Relaxed structures: P42/mnm GeO2(100) on Pnma SnS(100)

4 cells of GeO2(100) on 3 of SnS(100), with [010] along [001]; the film is strained by +3.4% and +0.6% in the plane and −1.8% along its normal. The learned potential PET-MAD placed the film on the substrate, for up to three pairs of terminations. DFT then relaxed up to 6 Å on each side of the interface, with the rest of the substrate held and the rest of the film rigid, and the same atoms of each slab alone.

The strained slab of P42/mnm GeO2(100) alone (32 Ge and 64 O atoms), relaxed in r2SCAN+rVV10:
96
Lattice="0 4.4259 0 -11.8867 0 0 0 0 30.24" pbc="T T F"
O -9.077 1.728 6.596
O -6.106 1.728 6.596
O -3.134 1.727 6.596
O -0.162 1.728 6.596
Ge -10.563 2.23 7.554
Ge -7.591 2.231 7.554
Ge -4.619 2.231 7.554
Ge -1.647 2.231 7.555
O -9.072 3.309 8.34
O -6.1 3.309 8.34
O -3.128 3.308 8.341
O -0.156 3.309 8.34
O -10.558 1.004 8.902
O -7.587 1.004 8.902
O -4.615 1.005 8.902
O -1.643 1.004 8.901
Ge -9.072 0.106 9.727
Ge -6.1 0.106 9.727
Ge -3.128 0.106 9.726
Ge -0.156 0.106 9.726
O -10.557 3.686 10.572
O -7.586 3.686 10.572
O -4.614 3.686 10.572
O -1.642 3.687 10.572
O -9.072 1.475 11.029
O -6.1 1.475 11.029
O -3.129 1.475 11.03
O -0.157 1.474 11.029
Ge -10.558 2.319 11.882
Ge -7.586 2.319 11.882
Ge -4.614 2.319 11.882
Ge -1.643 2.319 11.882
O -9.072 3.168 12.736
O -6.1 3.168 12.736
O -3.128 3.168 12.736
O -0.157 3.168 12.736
O -10.558 0.955 13.188
O -7.586 0.955 13.188
O -4.614 0.955 13.188
O -1.643 0.955 13.188
Ge -9.072 0.106 14.041
Ge -6.1 0.106 14.041
Ge -3.129 0.106 14.041
Ge -0.157 0.106 14.041
O -10.558 3.683 14.895
O -7.586 3.683 14.895
O -4.614 3.683 14.895
O -1.643 3.683 14.895
O -9.072 1.47 15.347
O -6.1 1.47 15.347
O -3.128 1.47 15.347
O -0.157 1.47 15.347
Ge -10.558 2.319 16.201
Ge -7.586 2.319 16.201
Ge -4.614 2.319 16.201
Ge -1.643 2.319 16.201
O -9.072 3.168 17.055
O -6.1 3.168 17.055
O -3.128 3.168 17.055
O -0.157 3.168 17.055
O -10.558 0.955 17.506
O -7.586 0.955 17.506
O -4.614 0.955 17.506
O -1.643 0.955 17.506
Ge -9.072 0.106 18.36
Ge -6.1 0.106 18.36
Ge -3.129 0.106 18.36
Ge -0.157 0.106 18.36
O -10.558 3.688 19.213
O -7.587 3.688 19.213
O -4.615 3.688 19.213
O -1.643 3.688 19.213
O -9.071 1.474 19.669
O -6.099 1.474 19.669
O -3.128 1.474 19.669
O -0.156 1.474 19.669
Ge -10.557 2.318 20.515
Ge -7.585 2.318 20.515
Ge -4.614 2.318 20.515
Ge -1.642 2.318 20.515
O -9.072 3.217 21.34
O -6.1 3.217 21.34
O -3.128 3.217 21.34
O -0.157 3.217 21.34
O -10.557 1.096 21.9
O -7.586 1.096 21.9
O -4.614 1.096 21.9
O -1.642 1.096 21.9
Ge -9.077 0.017 22.687
Ge -6.105 0.017 22.687
Ge -3.133 0.017 22.687
Ge -0.162 0.017 22.687
O -10.563 3.939 23.644
O -7.592 3.939 23.644
O -4.62 3.939 23.644
O -1.648 3.939 23.644
